Relaxed crystal structures

Ba2Au2GaP (P-6m2), relaxed in r2SCAN:
{"group": "P-6m2", "cell": {"a": 4.454, "c": 9.527}, "sites": [["Ba", "2g", 0, 0, 0.2623], ["Au", "1c", "1/3", "2/3", 0], ["Ga", "1e", "2/3", "1/3", 0], ["P", "1d", "1/3", "2/3", 0.5], ["Au", "1f", "2/3", "1/3", 0.5]]}

BaAuGa (P63/mmc), relaxed in r2SCAN:
{"group": "P6_3/mmc", "cell": {"a": 4.54, "c": 9.597}, "sites": [["Ba", "2a", 0, 0, 0], ["Au", "2c", "1/3", "2/3", 0.25], ["Ga", "2d", "1/3", "2/3", 0.75]]}

RaAuSi (P-6m2), relaxed in r2SCAN:
{"group": "P-6m2", "cell": {"a": 4.373, "c": 5.191}, "sites": [["Ra", "1a", 0, 0, 0], ["Au", "1d", "1/3", "2/3", 0.5], ["Si", "1f", "2/3", "1/3", 0.5]]}

BaSrAu2Si2 (P-6m2), relaxed in r2SCAN:
{"group": "P-6m2", "cell": {"a": 4.303, "c": 9.657}, "sites": [["Ba", "1a", 0, 0, 0], ["Sr", "1b", 0, 0, 0.5], ["Au", "2h", "1/3", "2/3", 0.2629], ["Si", "2i", "2/3", "1/3", 0.2594]]}

BaAuSi (Immm), relaxed in r2SCAN:
{"group": "Immm", "cell": {"a": 4.455, "b": 7.671, "c": 9.692}, "sites": [["Ba", "4j", 0.5, 0, 0.2708], ["Si", "4g", 0, 0.1525, 0], ["Au", "4h", 0, 0.2079, 0.5]]}

BaAuGe (P213), relaxed in r2SCAN:
{"group": "P2_13", "cell": {"a": 6.94}, "sites": [["Ba", "4a", 0.1092, 0.1092, 0.1092], ["Au", "4a", 0.4025, 0.4025, 0.4025], ["Ge", "4a", 0.8233, 0.8233, 0.8233]]}

BaAuGe (Imm2), relaxed in r2SCAN:
{"group": "Imm2", "cell": {"a": 4.673, "b": 7.763, "c": 9.09}, "sites": [["Ba", "2a", 0, 0, 0.54], ["Ba", "2b", 0, 0.5, 0.4555], ["Ge", "4d", 0, 0.1727, 0.1896], ["Au", "4d", 0, 0.2989, 0.8033]]}

BaAuGe (Imm2), relaxed in PBEsol:
{"group": "Imm2", "cell": {"a": 4.732, "b": 7.839, "c": 8.015}, "sites": [["Ba", "2a", 0, 0, 0.54], ["Ba", "2b", 0, 0.5, 0.4447], ["Ge", "4d", 0, 0.1744, 0.1626], ["Au", "4d", 0, 0.2938, 0.8271]]}

BaAuGe (Fmm2), relaxed in r2SCAN:
{"group": "Fmm2", "cell": {"a": 8.874, "b": 9.477, "c": 16.091}, "sites": [["Ba", "8b", 0.25, 0.25, 0], ["Ba", "8c", 0, 0.2346, 0.248], ["Au", "4a", 0, 0, 0.0747], ["Au", "4a", 0, 0, 0.4155], ["Au", "8d", 0.2266, 0, 0.6725], ["Ge", "4a", 0, 0, 0.5772], ["Ge", "4a", 0, 0, 0.9074], ["Ge", "8d", 0.2439, 0, 0.8334]]}
